Relaxed point defects in BiAlB2O6 (R-3)

Each is one defect in a periodic cell, named by the atoms that it adds and removes. Nearby atoms may have rearranged, and its site needn't be the most stable one. Unless it was free, the lattice is the bulk crystal's, which may come from another functional.

Be in place of one B atom (Al8B15BeBi8O48, charge -1), loosely relaxed in r2SCAN:
80
Lattice="9.5531 0 0 4.7766 8.2732 0 4.7766 2.7577 10.3115" pbc="T T T"
Bi 0.001 0.002 0.002
O 8.034 2.44 1.442
O 10.018 4.218 1.446
O 12.978 5.738 1.444
O 8.2 5.761 1.445
O 10.448 6.564 1.447
O 7.651 8.369 1.442
B 2.378 1.379 1.503
B 7.171 1.37 1.504
O 5.811 1.595 1.452
O 10.571 1.59 1.478
O 3.254 2.443 1.451
O 5.266 4.234 1.453
B 4.783 5.525 1.505
B 9.555 5.516 1.497
O 5.646 6.599 1.479
O 12.445 8.358 1.479
Al 4.777 2.757 2.569
Al 9.518 2.757 2.602
Al 7.185 6.925 2.603
Al 11.962 6.864 2.605
B 11.914 4.106 3.632
B 7.154 4.174 3.632
B 9.595 8.264 3.633
Be 14.33 8.273 3.648
O 4.312 1.272 3.666
O 8.981 1.406 3.745
O 11.055 3.04 3.676
O 6.296 3.097 3.667
O 3.723 3.903 3.666
O 8.516 3.987 3.668
O 11.397 5.38 3.668
O 6.662 5.452 3.676
O 13.399 7.075 3.747
O 8.752 7.179 3.668
O 6.281 8.066 3.744
O 10.947 8.052 3.677
Bi 7.216 1.408 5.105
Bi 14.281 5.545 5.106
Bi 7.166 9.592 5.104
Bi 9.554 5.515 5.174
O 8.222 2.985 6.614
O 10.446 3.817 6.62
O 7.637 5.593 6.622
O 12.412 5.626 6.614
O 10.581 7.135 6.621
O 15.349 7.112 6.628
O 8.031 7.933 6.613
O 12.817 7.972 6.628
O 14.828 9.735 6.628
B 4.778 2.758 6.7
B 9.577 2.752 6.663
O 12.985 3.023 6.661
O 5.68 3.79 6.66
B 7.149 6.879 6.663
B 11.938 6.916 6.663
O 9.996 9.732 6.661
Al 7.162 4.12 7.724
Al 11.959 4.141 7.725
Al 9.544 8.284 7.724
Al 14.331 8.273 7.725
O 10.912 5.293 8.849
B 9.554 5.515 8.804
B 14.338 5.517 8.815
O 9.067 6.803 8.849
B 11.942 9.644 8.814
B 16.713 9.656 8.814
O 6.704 2.664 8.877
O 11.465 2.675 8.868
O 8.682 4.452 8.85
O 13.45 4.472 8.877
O 6.14 5.28 8.868
O 13.862 6.809 8.854
O 11.059 8.59 8.869
O 15.834 8.597 8.855
O 8.51 9.408 8.876
O 13.299 9.413 8.854
Bi 11.958 6.893 10.302
Bi 16.713 6.91 10.303
Bi 14.322 11.017 10.302

Be in place of one B atom (Al8B15BeBi8O48, charge +1), loosely relaxed in r2SCAN:
80
Lattice="9.5531 0 0 4.7766 8.2732 0 4.7766 2.7577 10.3115" pbc="T T T"
Bi 2.428 4.092 0.003
O 10.67 1.687 1.302
B 2.446 1.366 1.448
O 3.388 2.379 1.404
O 10.052 4.256 1.405
B 9.527 5.519 1.438
O 8.153 5.692 1.355
O 7.614 8.314 1.423
O 5.919 1.591 1.484
O 8.137 2.396 1.505
O 5.278 4.341 1.48
O 12.878 5.72 1.478
O 10.341 6.626 1.489
B 7.265 1.347 1.637
B 4.68 5.574 1.617
O 5.428 6.759 1.845
O 12.565 8.337 1.802
Al 9.665 2.793 2.514
Al 7.22 6.795 2.459
Al 4.826 2.786 2.599
Al 11.781 6.791 2.694
Be 13.998 7.946 2.939
O 9.342 1.219 3.588
O 11.156 2.971 3.634
B 11.94 4.089 3.644
O 4.282 1.357 3.689
O 6.333 3.069 3.697
O 8.583 3.877 3.699
O 3.757 3.97 3.676
B 7.216 4.12 3.656
O 11.3 5.303 3.683
O 6.748 5.426 3.664
O 8.417 7.348 3.735
B 9.415 8.315 3.681
O 15.315 8.596 3.731
O 10.725 7.929 3.806
O 13.194 7.03 3.859
Bi 14.308 5.593 5.11
Bi 9.499 5.556 5.154
Bi 11.953 9.541 5.197
Bi 7.18 9.645 5.213
O 10.416 3.832 6.546
B 4.816 2.741 6.642
B 9.539 2.764 6.626
O 8.176 2.956 6.582
O 13.002 2.95 6.643
O 7.631 5.603 6.613
O 12.466 5.597 6.613
O 15.383 7.175 6.625
O 10.1 9.71 6.574
O 14.825 9.762 6.639
O 5.659 3.797 6.65
B 7.176 6.902 6.68
B 11.966 6.878 6.697
O 10.613 7.09 6.681
O 8.086 7.934 6.656
O 12.811 7.971 6.688
Al 7.157 4.139 7.682
Al 11.946 4.118 7.688
Al 9.584 8.246 7.755
Al 14.364 8.297 7.758
O 8.662 4.437 8.8
O 10.899 5.227 8.807
O 6.129 5.286 8.816
B 9.547 5.489 8.771
B 14.343 5.552 8.788
O 8.572 9.435 8.831
B 16.761 9.643 8.826
O 6.68 2.663 8.861
O 11.513 2.671 8.884
O 13.451 4.484 8.862
O 9.109 6.787 8.879
O 13.846 6.827 8.86
O 11.092 8.586 8.946
O 15.882 8.592 8.889
O 13.331 9.467 8.873
B 11.973 9.642 8.858
Bi 4.821 2.861 10.141
Bi 9.59 2.824 10.293
Bi 11.909 6.777 10.295

Be in place of one B atom (Al8B15BeBi8O48, charge +2, atomic moments summing to 0.9 μB), loosely relaxed in r2SCAN:
80
Lattice="9.5531 0 0 4.7766 8.2732 0 4.7766 2.7577 10.3115" pbc="T T T"
Bi 4.778 0.12 0.01
O 10.636 1.744 1.306
O 9.991 4.353 1.302
O 3.379 2.376 1.404
B 9.473 5.621 1.405
O 8.103 5.774 1.365
B 2.415 1.396 1.46
O 5.922 1.552 1.529
O 5.249 4.299 1.488
O 12.839 5.692 1.488
O 10.318 6.702 1.486
O 7.548 8.341 1.465
O 8.135 2.374 1.555
B 4.642 5.522 1.605
B 7.269 1.33 1.676
O 5.386 6.713 1.82
O 12.584 8.32 1.846
Al 9.645 2.959 2.381
Al 4.78 2.749 2.62
Al 7.183 6.841 2.555
Al 11.719 6.783 2.72
Be 13.9 7.712 2.661
O 14.726 8.83 3.447
O 11.048 2.964 3.557
B 11.863 4.069 3.616
O 4.24 1.294 3.718
O 6.266 3.057 3.728
O 8.541 3.801 3.67
O 3.672 3.907 3.716
B 7.173 4.087 3.655
O 11.246 5.297 3.666
O 6.747 5.4 3.691
O 8.595 7.207 3.706
B 9.464 8.275 3.718
O 13.206 6.99 3.824
O 6.294 8.163 3.816
O 10.804 7.995 3.856
Bi 14.284 5.558 5.132
Bi 9.456 5.508 5.167
Bi 11.95 9.578 5.23
Bi 12.008 1.524 5.302
O 10.138 9.736 6.548
B 9.549 2.766 6.646
O 8.201 3.027 6.594
O 5.707 3.831 6.645
O 10.478 3.785 6.577
O 12.433 5.609 6.615
O 7.634 5.683 6.63
B 7.142 6.966 6.648
O 15.343 7.189 6.603
O 8.041 8.025 6.604
O 14.774 9.74 6.601
B 4.872 2.781 6.66
O 13.063 2.981 6.716
B 11.914 6.883 6.682
O 10.556 7.085 6.657
O 12.75 7.983 6.68
Al 7.183 4.199 7.683
Al 11.938 4.151 7.731
Al 9.571 8.263 7.735
Al 14.329 8.304 7.742
O 6.695 2.687 8.842
O 8.657 4.496 8.803
O 6.114 5.303 8.815
O 10.892 5.279 8.83
B 9.542 5.541 8.773
B 14.329 5.578 8.784
O 13.825 6.846 8.835
O 8.565 9.466 8.809
B 11.982 9.66 8.849
B 16.746 9.667 8.835
O 11.496 2.69 8.924
O 13.442 4.506 8.875
O 9.093 6.84 8.86
O 11.084 8.612 8.943
O 15.882 8.601 8.864
O 13.332 9.481 8.865
Bi 4.845 2.882 10.079
Bi 11.901 6.849 10.282
Bi 7.196 6.872 10.27
